Relaxed structures: amorphous SiO2/HfO2 with an oxide layer of 75% Ag and 25% Ba

Each slab has the added oxide between SiO2 below and HfO2 above. Learned potentials melted, quenched and relaxed it. DFT then relaxed only its middle, for up to 12 steps.

A slab (Ag6Ba2Hf24O101Si24), relaxed in r2SCAN:
157
Lattice="10.5 0 0 0 10.5 0 0 0 29" pbc="T T F"
O 0.076 7.246 5.297
O 2.615 6.814 5.473
O 7.717 6.801 5.827
O 3.907 4.44 5.878
O 1.752 9.341 5.939
O 5.443 2.107 5.964
O 6.523 4.466 6.015
Si 1.427 7.761 6.049
O 3.986 0.092 6.123
O 5.176 6.732 6.116
Si 9.23 7.217 6.226
Si 3.738 6.014 6.306
O 6.92 10.473 6.309
Si 5.208 3.607 6.441
O 9.103 8.836 6.412
Si 5.449 0.635 6.643
Si 6.545 5.991 6.582
Si 2.524 10.424 6.871
O 1.488 1.186 7.097
Si 8.323 10.082 7.08
O 9.348 0.839 7.282
O 10.342 3.313 7.311
O 9.539 5.99 7.271
O 1.266 7.563 7.666
Si 0.108 1.765 7.791
O 3.376 6.123 7.891
O 5.057 3.62 8.057
Si 10.142 4.735 8.091
O 6.45 5.825 8.233
O 5.37 0.556 8.263
O 2.964 9.984 8.39
O 7.96 9.428 8.507
O 1.083 5.178 8.702
Si 2.001 6.512 8.662
Si 5.653 4.68 9.12
Si 4.172 0.146 9.268
O 9.079 4.527 9.3
O 0.284 1.855 9.407
O 4.516 5.341 10.047
O 3.682 1.391 10.146
O 2.48 6.977 10.121
Si 8.078 9.285 10.126
O 6.46 3.803 10.221
O 4.644 9.467 10.223
O 6.922 8.266 10.662
O 9.505 8.727 10.65
Si 9.348 4.936 10.835
O 7.786 0.176 10.91
Si 0.341 2.273 10.967
O 10.207 6.275 10.968
Si 3.617 6.221 11.059
Si 5.481 8.634 11.285
O 10.306 3.746 11.385
Si 2.89 1.2 11.535
O 1.835 2.407 11.582
O 2.003 10.338 11.581
O 4.678 7.319 11.697
O 9.989 1.214 11.8
Si 6.857 3.843 11.805
O 8.043 5.007 11.772
Si 10.004 7.66 11.796
Si 8.405 1.057 12.127
O 7.647 2.454 12.077
O 3.035 5.493 12.318
O 0.991 8.059 12.337
O 5.608 9.579 12.623
O 3.903 1.131 12.782
Si 1.72 9.379 12.873
O 5.881 4.09 13.028
O 8.999 7.46 13.01
Ag 1.19 4.537 13.092
Si 4.421 10.264 13.53
O 8.376 0.524 13.644
O 3.193 9.173 13.565
Ag 7.034 8.116 13.895
O 0.798 10.045 14.015
Ag 8.434 5.794 14.259
Ba 4.498 5.768 14.488
Ag 6.22 2.402 14.703
O 4.963 0.274 14.928
O 2.362 4.302 14.918
Hf 9.759 0.071 15.036
O 8.599 8.98 15.322
O 10.467 1.913 15.517
Ag 8.92 3.307 15.541
Ag 0.48 5.646 15.553
O 5.629 8.138 15.632
O 7.372 4.641 15.796
Hf 1.668 2.895 16.073
Hf 5.485 9.763 16.616
O 6.598 1.035 16.872
O 2.898 1.651 16.95
Hf 8.717 8.223 17.067
O 4.871 4.559 17.239
O 10.262 6.952 17.179
O 10.076 9.993 17.153
O 0.918 4.049 17.372
Hf 6.757 4.756 17.678
O 7.37 6.715 17.674
O 3.883 9.796 17.881
O 3.461 6.897 18.013
O 7.106 9.322 18.037
O 7.514 3.093 18.508
Hf 7.109 1.147 18.756
Hf 3.432 1.362 18.832
Hf 3.76 5.085 18.847
O 3.16 3.243 19.086
Hf 0.168 6.683 19.14
Hf 0.037 9.924 19.07
O 9.18 8.32 19.225
Hf 3.429 8.368 19.201
Ba 10.141 3.193 19.25
O 1.359 8.403 19.29
Hf 6.952 7.669 19.401
O 1.742 0.523 19.599
O 8.948 0.605 19.617
O 5.329 0.891 19.57
O 5.611 5.647 19.58
O 1.795 5.608 19.699
O 9.048 5.618 19.689
O 5.296 8.472 19.838
O 0.133 1.802 21.338
O 3.624 1.801 21.337
O 7.13 1.797 21.335
O 0.136 7.049 21.319
O 3.619 7.05 21.32
O 7.13 7.043 21.317
O 0.131 4.52 21.53
O 3.631 4.521 21.531
O 7.131 4.515 21.521
O 0.134 9.774 21.52
O 3.63 9.774 21.521
O 7.131 9.77 21.514
Hf 1.881 0.393 21.818
Hf 5.382 0.387 21.813
Hf 8.883 0.387 21.814
Hf 1.881 5.637 21.809
Hf 5.382 5.631 21.804
Hf 8.881 5.631 21.804
Hf 0.131 3.05 22.925
Hf 7.131 3.048 22.921
Hf 3.631 3.051 22.924
Hf 0.133 8.297 22.905
Hf 3.63 8.299 22.906
Hf 7.132 8.296 22.9
O 8.881 1.75 23.293
O 1.88 1.755 23.3
O 5.381 1.752 23.291
O 1.881 4.199 23.343
O 5.384 4.197 23.343
O 8.878 4.195 23.342
O 1.88 7.004 23.284
O 5.38 7.003 23.271
O 8.883 7 23.272
O 1.881 9.447 23.337
O 5.383 9.443 23.332
O 8.88 9.44 23.33

A slab (Ag6Ba2Hf24O101Si24), relaxed in r2SCAN:
157
Lattice="10.5 0 0 0 10.5 0 0 0 29" pbc="T T F"
O 1.272 0.677 5.345
O 3.287 2.171 5.312
O 3.533 9.895 5.256
O 3.229 7.18 5.606
O 9.991 2.781 5.699
O 2.45 4.68 5.823
Si 2.821 0.724 5.859
O 9.232 0.253 6.048
O 5.011 3.895 6
Si 0.002 1.269 6.106
O 7.404 2.807 6.155
Si 3.462 3.5 6.219
Si 3.416 8.642 6.287
Si 2.376 6.126 6.517
Si 8.826 3.444 6.627
O 8.62 5.064 6.726
O 0.836 6.633 6.679
Si 6.089 3.212 7.003
O 1.993 8.897 7.082
O 4.726 8.61 7.22
O 7.237 9.408 7.174
Si 8.752 9.887 7.348
O 6.768 6.92 7.419
O 3.221 0.674 7.465
O 9.786 8.64 7.52
Si 0.744 7.982 7.609
O 0.48 1.343 7.666
O 5.498 1.942 7.825
O 3.233 3.182 7.818
Si 7.53 5.58 7.841
Si 6.188 8.374 7.837
O 3.021 6.167 8.032
O 6.457 4.384 8.054
O 9.069 2.975 8.169
Si 3.953 1.817 8.367
O 8.807 0.345 8.667
Si 9.789 1.639 8.726
O 1.305 7.804 9.158
O 8.238 5.765 9.269
O 5.992 8.478 9.434
Si 2.455 6.623 9.474
O 3.906 1.545 9.952
O 10.335 1.952 10.192
O 3.811 7.083 10.247
O 1.469 5.62 10.257
Si 5.34 7.678 10.72
Si 7.917 5.751 10.857
O 6.525 6.59 11.101
O 9.369 6.295 11.405
Si 4.117 2.031 11.548
O 7.632 4.297 11.515
Si 0.484 5.979 11.557
Ba 2.308 9.404 11.597
Si 9.951 1.394 11.676
O 5.695 2.488 11.729
O 2.965 3.243 11.655
O 10.231 10.33 11.749
O 4.895 8.59 11.922
O 8.437 1.863 12.069
Si 7.174 2.947 12.297
O 0.537 4.517 12.26
O 1.168 7.196 12.339
O 3.651 0.872 12.535
Si 1.642 3.372 12.585
O 0.644 2.045 12.657
Ag 8.963 8.998 12.681
Ag 6.142 9.548 13.517
O 7.152 3.18 13.916
O 2.126 3.653 14.071
O 7.892 7.847 14.054
Ag 2.088 6.59 14.178
Ag 3.265 0.372 14.763
Ag 7.446 5.267 14.835
O 4.713 3.506 14.956
O 5.691 0.483 15.096
O 10.38 7.947 15.221
Ba 10.274 1.638 15.312
Si 3.184 3.858 15.278
Si 8.737 8.085 15.396
Hf 6.138 2.24 15.685
O 3.088 5.421 15.742
O 1.314 10.151 15.684
O 8.547 9.582 16.081
Si 0.933 8.696 16.246
O 2.635 2.716 16.316
Ag 5.216 9.298 16.302
O 7.976 2.482 16.434
O 8.303 6.859 16.394
O 2.203 7.775 16.562
O 5.097 1.974 17.592
Hf 3.236 6.409 17.666
O 4.816 7.778 17.704
O 0.052 8.72 17.702
O 10.01 1.27 17.894
O 4.558 4.758 17.933
O 9.76 4.647 18.046
O 2.045 4.726 18.033
O 7.284 4.691 17.964
Hf 8.769 9.968 18.055
Hf 3.348 3.152 18.158
Hf 8.432 6.318 18.34
Hf 8.447 2.949 18.352
O 7.495 0.869 18.603
O 7.621 8.424 18.577
O 1.92 6.805 19.243
O 1.838 2.743 19.444
Hf 0.661 4.75 19.438
Hf 5.778 1.35 19.452
Hf 5.867 4.744 19.487
Hf 5.769 8.07 19.451
O 1.876 10.091 19.482
Hf 0.653 1.172 19.563
Hf 0.867 8.412 19.591
O 7.015 3.016 19.793
O 7.035 6.387 19.793
O 5.032 9.978 19.841
O 9.887 6.536 19.858
O 9.763 9.941 19.946
O 4.478 2.969 19.955
O 9.835 2.967 19.986
O 4.526 6.464 19.959
O 0.459 1.224 21.62
O 5.707 1.234 21.605
O 0.461 4.726 21.622
O 5.708 4.731 21.606
O 0.46 8.228 21.623
O 5.709 8.233 21.602
O 3.18 1.228 21.801
O 8.433 1.237 21.812
O 3.183 4.731 21.804
O 8.434 4.734 21.811
O 3.18 8.231 21.799
O 8.437 8.236 21.811
Hf 4.3 2.981 22.087
Hf 9.551 2.984 22.107
Hf 4.299 6.483 22.087
Hf 9.551 6.484 22.107
Hf 4.299 9.981 22.084
Hf 9.551 9.987 22.105
Hf 1.718 1.227 23.2
Hf 6.959 1.236 23.194
Hf 1.72 4.728 23.201
Hf 6.961 4.735 23.194
Hf 1.719 8.229 23.201
Hf 6.961 8.236 23.191
O 0.428 2.978 23.575
O 2.87 2.977 23.619
O 5.67 2.987 23.562
O 8.111 2.987 23.629
O 0.423 6.476 23.58
O 2.866 6.482 23.619
O 5.668 6.488 23.561
O 8.108 6.486 23.624
O 0.424 9.984 23.578
O 2.868 9.976 23.619
O 5.668 9.985 23.558
O 8.108 9.987 23.625

A slab (Ag6Ba2Hf24O101Si24), relaxed in r2SCAN:
157
Lattice="10.5 0 0 0 10.5 0 0 0 29" pbc="T T F"
O 6.418 1.572 5.403
O 6.151 4.342 5.429
O 4.098 6.416 5.405
O 1.29 6.825 5.449
O 9.166 7.465 5.549
O 8.534 3.008 5.576
O 7.341 9.453 5.71
O 0.769 2.7 5.975
Si 6.956 3.012 5.973
O 10.021 4.987 6.038
Si 5.498 5.743 6.037
O 6.619 6.899 5.981
O 4.811 10.078 5.968
Si 2.75 7.057 6.144
Si 6.309 0.128 6.163
Si 10.364 6.546 6.179
Si 7.791 7.989 6.263
O 2.642 0.963 6.433
Si 9.867 3.431 6.384
O 2.774 8.665 6.375
Si 3.431 10.082 6.797
Si 2.055 2.389 6.932
O 3.116 3.634 6.952
O 5.06 5.32 7.543
O 2.64 6.227 7.537
O 6.863 2.955 7.606
O 6.517 0.387 7.748
O 10.346 6.828 7.79
Si 3.524 4.917 7.896
O 8.091 8.083 7.871
O 9.66 3.035 7.959
O 3.594 10.123 8.404
O 1.585 2.335 8.49
Si 6.589 1.735 8.633
Si 9.029 7.041 8.71
O 8.13 5.674 8.884
Si 0.258 2.956 9.157
O 7.919 1.331 9.496
O 3.567 5.09 9.525
O 5.376 2.01 9.679
O 0.658 4.435 9.704
O 2.845 7.795 9.821
Si 3.169 9.407 9.81
O 5.291 7.33 9.918
O 9.414 7.734 10.13
O 6.892 9.474 10.161
Si 3.858 6.552 10.293
O 10.307 2.059 10.422
Si 7.854 5.062 10.412
O 1.956 10.22 10.499
O 6.998 3.711 10.55
Si 7.671 0.293 10.705
Si 5.667 8.652 10.787
O 4.41 9.641 10.827
Si 5.995 2.522 11.127
Si 0.35 4.939 11.246
O 9.207 4.815 11.265
O 8.987 10.141 11.349
O 7.089 6.123 11.372
Si 9.521 8.596 11.504
O 6.79 1.208 11.742
Ag 2.99 3.864 11.802
O 3.937 6.126 11.831
O 0.966 6.251 11.76
Si 0.031 2.2 12.029
O 0.444 8.901 12.142
Si 1.578 10.069 12.078
O 4.992 3.051 12.232
O 0.807 3.639 12.21
O 6.094 8.303 12.341
O 0.993 1.017 12.577
Si 7.197 7.136 12.61
O 8.651 7.837 12.662
O 9.196 2.254 12.903
Ag 2.481 7.401 12.962
Ag 5.44 4.888 13.219
O 2.641 9.626 13.168
Ag 7.998 3.937 13.48
O 6.809 6.497 14.045
Ag 9.124 0.968 14.495
Ba 6.592 9.17 15.295
Ba 1.868 10.103 15.484
Ag 7.268 5.347 15.766
O 4.339 10.025 15.924
O 9.131 10.01 15.858
O 0.207 1.379 17.544
O 2.936 1.363 17.648
O 5.447 4.827 17.579
O 8.173 4.788 17.574
O 0.195 8.249 17.583
O 5.489 8.162 17.581
O 5.442 1.435 17.682
O 8.21 1.407 17.747
O 0.145 4.82 17.66
O 2.974 4.824 17.707
O 8.168 8.194 17.65
O 2.951 8.264 17.682
Hf 9.435 10.071 17.825
Hf 4.284 10.102 17.863
Hf 9.545 3.035 18.07
Hf 4.267 3.08 18.084
Hf 4.247 6.557 18.092
Hf 9.565 6.586 18.07
Hf 1.594 1.284 19.16
Hf 6.834 1.313 19.187
Hf 1.59 4.814 19.18
Hf 6.834 4.813 19.196
Hf 6.846 8.293 19.175
Hf 1.594 8.354 19.17
O 5.76 10.034 19.308
O 0.465 10.076 19.292
O 0.471 3.049 19.47
O 5.704 3.121 19.507
O 5.697 6.526 19.504
O 0.476 6.576 19.487
O 8.258 3.147 19.646
O 8.257 6.505 19.633
O 8.235 10.029 19.587
O 2.968 10.075 19.613
O 2.991 3.067 19.651
O 2.985 6.554 19.663
O 1.836 1.314 21.315
O 7.086 1.314 21.318
O 1.836 4.816 21.315
O 7.086 4.815 21.317
O 1.837 8.314 21.314
O 7.087 8.312 21.317
O 4.365 1.313 21.513
O 9.614 1.311 21.517
O 4.365 4.812 21.512
O 9.614 4.811 21.515
O 4.365 8.313 21.511
O 9.615 8.311 21.514
Hf 3.253 3.064 21.798
Hf 8.502 3.06 21.803
Hf 3.252 6.563 21.797
Hf 8.502 6.56 21.802
Hf 3.254 10.064 21.799
Hf 8.504 10.059 21.802
Hf 0.59 1.31 22.902
Hf 5.839 1.312 22.902
Hf 0.59 4.81 22.902
Hf 5.839 4.812 22.902
Hf 0.591 8.309 22.901
Hf 5.838 8.312 22.901
O 1.885 3.062 23.27
O 4.694 3.064 23.326
O 7.135 3.064 23.276
O 9.944 3.061 23.33
O 1.886 6.563 23.273
O 4.694 6.563 23.324
O 7.135 6.563 23.277
O 9.946 6.56 23.327
O 1.887 10.062 23.271
O 4.694 10.063 23.324
O 7.136 10.061 23.275
O 9.945 10.059 23.327

A slab (Ag6Ba2Hf24O101Si24), relaxed in r2SCAN:
157
Lattice="10.5 0 0 0 10.5 0 0 0 29" pbc="T T F"
O 2.559 4.74 5.334
O 4.433 6.752 5.347
O 5.259 4.156 5.403
O 10.474 4.151 5.671
Si 4.066 5.213 5.781
O 2.59 8.597 5.78
O 5.133 9.379 5.843
O 5.955 1.586 5.888
O 7.864 3.404 6.081
O 10.284 9.016 6.058
Si 4.122 8.143 6.186
Si 6.244 3.152 6.268
Si 1.242 4.993 6.285
O 0.971 6.608 6.317
O 7.634 10.082 6.345
Si 6.064 0.06 6.502
Si 1.165 8.214 6.488
Si 9.262 3.897 6.745
Si 8.955 9.348 6.984
O 3.843 5.244 7.38
O 9.126 5.378 7.387
O 8.441 7.936 7.558
O 5.896 3.523 7.814
O 1.379 4.453 7.837
O 4.256 7.725 7.785
O 5.434 0.229 8.002
O 9.848 2.943 7.96
O 1.408 8.662 8.021
O 6.817 6.023 8.161
Si 8.358 6.497 8.238
O 9.446 10.3 8.198
Si 3.867 6.323 8.574
Si 0.545 3.571 8.934
Si 6.134 4.733 8.875
Si 5.767 0.861 9.429
O 7.374 1.076 9.422
O 2.534 6.614 9.381
Si 1.708 8.004 9.464
Si 8.671 0.11 9.627
O 4.834 5.455 9.573
O 1.354 2.421 9.737
O 8.703 6.433 9.81
O 4.954 2.17 9.997
O 7.112 4.159 10.023
O 0.092 4.673 10.021
O 0.362 7.511 10.157
O 8.187 9.238 10.357
O 2.477 8.993 10.454
O 5.296 10.216 10.454
Si 10.106 6.127 10.55
O 9.603 0.883 10.706
Si 1.679 2.146 11.319
O 6.11 7.693 11.31
Si 4.564 2.591 11.537
Si 7.136 3.997 11.63
Si 7.361 8.569 11.605
O 2.127 0.641 11.709
O 3.01 3.042 11.672
O 8.139 2.762 11.941
O 5.556 3.753 12.048
Si 2.516 9.582 11.959
Si 9.395 1.754 12.094
O 10.187 6.051 12.134
Si 5.246 10.312 12.054
O 0.357 2.493 12.203
O 4.913 1.332 12.515
O 7.517 5.241 12.53
O 6.765 9.951 12.53
O 4.032 9.396 12.571
Ag 10.109 9.241 12.691
O 8.312 7.983 12.777
Ag 1.645 6.303 13.116
O 1.658 8.84 13.079
O 9.075 0.796 13.354
Ba 5.364 6.649 13.446
Hf 8.872 6.137 13.771
O 9.743 4.455 14.507
Hf 7.649 10.31 14.597
O 6 9.242 14.966
O 7.42 6.418 15.095
Ag 8.445 2.972 15.248
O 4.299 4.567 15.16
O 1.988 6.069 15.21
O 10.043 6.906 15.345
Ag 5.574 2.967 15.429
O 8.794 9.152 15.58
O 7.063 1.381 15.753
Ba 1.267 8.839 15.75
Hf 0.367 5.059 16.068
O 4.182 7.917 16.226
Hf 3.685 5.922 16.422
O 0.569 3.036 16.509
Si 5.511 8.896 16.506
Ag 2.89 2.805 16.671
Hf 8.417 7.358 16.662
O 6.662 8.066 17.29
O 5.383 10.32 17.291
O 9.348 5.455 17.42
O 1.352 0.419 17.538
O 2.013 5.362 17.593
O 8.757 0.383 17.74
O 5.091 5.474 17.685
Hf 10.275 1.794 17.899
Hf 6.733 1.218 17.984
O 8.33 2.842 18.143
O 9.344 8.125 18.32
O 5.477 2.692 18.509
O 2.103 8.13 18.659
Hf 9.049 4.419 19.209
Hf 1.929 10.027 19.247
O 0.128 3.061 19.329
Hf 5.394 4.49 19.301
Hf 1.871 6.302 19.323
Hf 8.818 9.67 19.336
Ag 2.417 2.739 19.595
O 7.13 0.262 19.729
O 7.198 5.211 19.743
O 0.035 0.19 19.788
O 3.4 0.592 19.817
O 3.594 5.46 19.878
O 0.068 5.745 19.865
O 1.843 4.251 21.48
O 5.345 4.252 21.48
O 8.846 4.251 21.479
O 1.845 9.5 21.482
O 5.343 9.501 21.482
O 8.847 9.501 21.482
O 1.845 1.526 21.674
O 5.345 1.527 21.676
O 8.842 1.527 21.674
O 1.844 6.778 21.672
O 5.345 6.778 21.675
O 8.844 6.777 21.674
Hf 0.093 0.411 21.964
Hf 3.594 0.411 21.965
Hf 7.093 0.412 21.965
Hf 0.093 5.662 21.962
Hf 3.594 5.663 21.962
Hf 7.094 5.663 21.963
Hf 1.845 2.997 23.063
Hf 5.345 2.998 23.064
Hf 8.844 2.998 23.063
Hf 1.845 8.247 23.064
Hf 5.345 8.248 23.065
Hf 8.845 8.247 23.065
O 0.093 4.292 23.437
O 3.593 4.292 23.437
O 7.096 4.291 23.436
O 0.095 9.542 23.439
O 3.594 9.541 23.44
O 7.094 9.54 23.439
O 7.094 1.85 23.492
O 0.093 1.85 23.486
O 3.594 1.851 23.489
O 0.095 7.099 23.488
O 3.593 7.1 23.489
O 7.095 7.099 23.491

A slab (Ag6Ba2Hf24O101Si24), relaxed in r2SCAN:
157
Lattice="10.5 0 0 0 10.5 0 0 0 29" pbc="T T F"
O 8.712 0.802 5.385
O 0.924 1.578 5.5
O 3.072 6.178 5.541
O 3.571 0.845 5.552
O 9.361 3.34 5.627
O 2.744 3.464 5.641
O 8.337 8.736 5.827
O 6.132 10.405 5.784
O 0.664 5.128 5.949
Si 9.87 1.815 5.965
O 8.807 6.131 6.037
O 4.128 8.732 6.011
Si 2.43 1.911 6.069
Si 7.721 10.218 6.129
Si 2.249 4.91 6.189
Si 4.583 10.281 6.31
Si 9.651 4.77 6.371
Si 3.612 7.319 6.597
Si 8.448 7.494 6.867
O 4.711 6.505 7.476
O 9.931 1.533 7.569
O 7.008 7.413 7.561
O 2.352 7.602 7.607
O 2.51 1.845 7.696
O 7.852 10.403 7.741
O 2.392 4.998 7.814
O 4.439 0.126 7.913
O 9.295 4.494 7.944
O 9.434 7.773 8.145
O 7.606 2.42 8.237
O 6.715 4.896 8.325
Si 6.062 6.389 8.336
Si 8.604 1.15 8.422
Si 2.115 6.365 8.646
Si 3.667 1.329 8.715
Si 7.96 3.932 8.696
O 4.771 2.489 9.091
O 0.637 6.421 9.332
Si 10.205 7.739 9.558
O 2.803 0.794 9.932
O 9.005 0.807 9.902
O 3.074 6.387 9.945
O 5.881 6.627 9.94
O 0.779 8.913 10.036
O 8.259 3.943 10.317
Si 5.263 2.592 10.682
O 9.085 7.749 10.748
O 6.625 1.716 10.863
O 5.365 4.173 11.008
Si 8.05 1.018 11.186
Si 5.614 5.768 11.3
Si 2.753 1.191 11.491
Si 2.822 6.383 11.548
Si 1.231 9.062 11.618
O 4.254 1.813 11.726
O 10.444 4.161 11.711
O 7.829 10.008 11.698
Si 8.95 3.6 11.77
O 1.751 2.354 11.92
O 1.943 7.649 12.041
O 8.927 1.994 12.092
O 2.298 4.982 12.106
O 4.356 6.488 12.092
Si 8.845 8.7 12.084
O 2.24 10.261 12.081
O 6.753 5.959 12.402
O 10.349 9.284 12.436
Si 1.285 3.79 12.54
Ag 5.961 9.758 12.9
O 8.279 4.117 13.121
O 8.113 8.142 13.329
Si 7.173 5.122 13.771
O 1.097 3.693 14.125
Ag 5.337 7.306 14.183
O 5.886 4.226 14.258
O 4.4 9.693 14.301
O 7.883 5.939 14.913
Ag 2.569 2.494 15.039
Ag 2.456 9.867 15.15
O 6.769 1.161 15.418
O 4.248 1.562 15.769
Hf 5.799 2.903 15.766
Ba 8.552 8.339 15.77
Ba 9.844 4.627 15.976
O 5.985 8.318 16.026
Hf 5.339 10.3 15.993
Ag 3.513 7.552 16.245
O 0.989 9.906 16.602
Ag 8.512 1.394 16.668
O 7.324 3.779 16.752
O 4.877 3.492 17.535
O 9.998 6.878 17.541
O 10.159 2.589 17.605
O 4.35 9.658 17.631
O 7.408 6.634 17.839
O 6.949 9.958 17.761
O 4.86 6.414 17.89
Hf 0.781 0.925 18.135
Hf 6.333 4.918 18.129
Hf 0.709 8.396 18.14
O 9.662 9.987 18.141
O 2.345 7.306 18.189
Hf 6.061 8.182 18.23
O 2.639 1.616 18.484
O 2.559 4.58 19.2
O 1.73 9.857 19.201
O 7.731 1.641 19.347
Hf 3.827 3.06 19.261
Hf 9.125 3.07 19.432
O 7.776 4.653 19.428
Hf 3.507 6.258 19.413
Hf 8.93 6.521 19.357
Hf 3.65 10.231 19.398
Hf 8.232 10.226 19.453
O 7.537 8.291 19.685
O 10.175 4.869 19.848
O 4.698 8.349 19.831
O 4.819 1.302 19.891
O 10.358 1.39 19.901
O 5.069 4.765 19.856
O 10.29 8.038 19.89
O 3.757 3.04 21.509
O 9.012 3.058 21.509
O 3.763 6.529 21.515
O 9.015 6.558 21.507
O 9.009 10.047 21.517
O 3.757 10.053 21.518
O 6.286 3.049 21.697
O 1.034 3.051 21.711
O 6.288 6.546 21.698
O 1.042 6.552 21.707
O 1.036 10.049 21.723
O 6.281 10.05 21.712
Hf 5.165 1.301 21.999
Hf 10.423 1.301 22.001
Hf 5.166 4.796 21.993
Hf 10.422 4.804 21.994
Hf 5.174 8.295 21.996
Hf 10.422 8.299 22.006
Hf 2.506 3.047 23.098
Hf 7.751 3.053 23.089
Hf 2.506 6.543 23.1
Hf 7.756 6.549 23.089
Hf 2.507 10.047 23.107
Hf 7.754 10.051 23.097
O 1.355 1.302 23.531
O 3.796 1.3 23.475
O 6.603 1.306 23.522
O 9.042 1.308 23.463
O 1.353 4.802 23.527
O 3.796 4.787 23.469
O 6.601 4.8 23.518
O 9.043 4.808 23.46
O 1.357 8.294 23.537
O 3.798 8.291 23.463
O 6.607 8.297 23.521
O 9.046 8.3 23.473

A slab (Ag6Ba2Hf24O101Si24), relaxed in r2SCAN:
157
Lattice="10.5 0 0 0 10.5 0 0 0 29" pbc="T T F"
O 4.519 5.859 5.308
O 6.736 7.377 5.447
O 4.384 8.617 5.41
O 4.951 3.143 5.643
O 5.227 0.574 5.845
O 8.844 5.83 5.785
Si 5.155 7.275 5.831
O 8.979 3.137 5.984
O 2.621 10.382 6.097
O 0.638 4.596 6.242
Si 4.517 4.554 6.299
Si 4.161 9.939 6.316
Si 8.043 7.101 6.382
O 9.036 8.365 6.444
O 8.569 0.456 6.49
Si 9.541 4.578 6.501
O 1.422 2.11 6.552
Si 5.426 1.963 6.66
Si 8.461 1.982 7.006
O 3.075 4.313 6.992
Si 1.598 0.597 7.133
Si 1.624 3.633 7.106
O 6.899 2.22 7.225
Si 9.264 9.726 7.28
O 0.322 10.137 7.325
O 5.689 4.797 7.406
O 5.017 7.252 7.457
O 7.51 6.721 7.879
O 4.508 1.939 8.013
O 4.37 9.854 7.956
O 9.303 4.631 8.134
Si 6.006 6.187 8.178
O 9.339 2.092 8.387
O 2.257 0.732 8.611
O 1.1 3.578 8.659
O 8.564 9.489 8.748
Si 3.866 0.668 8.797
Si 10.008 3.449 9.019
O 5.656 6.139 9.738
O 3.13 7.137 10.019
O 4.448 0.49 10.287
Si 8.563 9.913 10.29
O 9.767 0.523 10.521
O 9.721 3.58 10.6
Si 4.595 7.056 10.595
O 7.089 10.444 10.733
O 5.326 8.494 10.796
Si 5.507 10.058 11.142
O 9.041 8.681 11.238
Ag 1.652 7.191 11.395
O 1.513 1.732 11.735
Si 0.11 0.887 11.838
O 3.109 3.968 11.799
O 4.562 6.3 12.078
Si 9.636 3.476 12.211
Si 1.987 3.077 12.548
Si 4.244 4.841 12.631
Si 9.86 8.701 12.644
O 0.443 10.011 12.622
O 9.607 1.89 12.677
O 5.597 3.943 12.702
O 5.242 10.337 12.693
O 0.603 3.962 12.809
O 8.334 4.196 12.809
O 0.212 7.385 12.909
Ag 7.378 0.316 13.425
Si 6.922 3.874 13.638
O 8.827 9.094 13.815
O 2.668 2.575 13.983
O 3.514 5.024 14.106
Ba 3.135 9.964 14.17
O 7.089 2.444 14.335
O 6.718 5.078 14.705
Si 3.157 3.758 15.089
Ag 6.836 8.517 15.103
Ba 0.315 6.333 15.238
Ag 8.923 1.967 15.568
Ag 9.737 9.811 15.563
Ag 5.948 1.07 15.696
O 8.292 6.931 15.738
O 5.016 9.501 15.847
O 1.799 4.027 15.941
O 1.397 8.748 15.882
O 4.441 3.478 16.012
Si 7.634 5.504 15.969
O 8.837 4.383 16.176
O 6.836 5.25 17.404
O 10.104 10.227 17.641
O 10.098 2.383 17.685
O 3.101 10.188 17.706
O 6.903 10.423 17.674
O 3.324 7.674 17.76
O 10.101 7.711 17.827
Hf 1.501 8.906 17.81
Hf 4.92 9.12 17.787
O 3.159 2.293 17.866
O 6.691 2.692 17.932
Hf 1.434 3.467 17.88
O 6.67 7.903 17.879
Hf 4.781 3.624 18.058
Hf 8.508 3.781 18.148
Hf 8.403 9.074 18.165
O 0.062 4.868 18.34
O 2.87 4.789 18.397
Hf 3.143 0.944 19.34
Hf 10.194 1.035 19.318
Hf 6.704 1.143 19.314
O 5.091 5.207 19.315
Hf 6.673 6.445 19.252
Hf 3.371 6.467 19.338
Hf 10.083 6.478 19.362
O 4.985 10.458 19.378
O 8.349 5.251 19.501
O 1.359 10.339 19.499
O 1.474 7.4 19.687
O 8.462 10.419 19.658
O 1.365 2.435 19.756
O 4.902 2.444 19.782
O 8.502 2.455 19.787
O 4.973 7.713 19.803
O 8.419 7.754 19.792
O 3.195 6.535 21.442
O 6.688 6.53 21.446
O 10.187 6.531 21.443
O 3.198 1.278 21.467
O 6.691 1.276 21.468
O 10.185 1.276 21.469
O 3.197 9.062 21.64
O 6.7 9.059 21.643
O 10.195 9.06 21.641
O 3.195 3.805 21.652
O 6.69 3.803 21.662
O 10.191 3.802 21.657
Hf 1.443 2.69 21.949
Hf 1.446 7.945 21.92
Hf 4.947 7.942 21.922
Hf 8.445 7.941 21.924
Hf 4.942 2.687 21.954
Hf 8.44 2.689 21.955
Hf 3.198 0.021 23.044
Hf 6.698 0.021 23.047
Hf 10.195 0.02 23.046
Hf 3.194 5.283 23.031
Hf 6.691 5.283 23.038
Hf 10.192 5.283 23.033
O 1.444 1.316 23.419
O 4.944 1.315 23.428
O 8.44 1.317 23.429
O 1.442 6.575 23.392
O 4.94 6.575 23.399
O 8.44 6.575 23.401
O 1.445 4.135 23.467
O 4.939 4.133 23.474
O 8.443 4.135 23.473
O 1.447 9.373 23.458
O 4.948 9.371 23.458
O 8.449 9.372 23.463
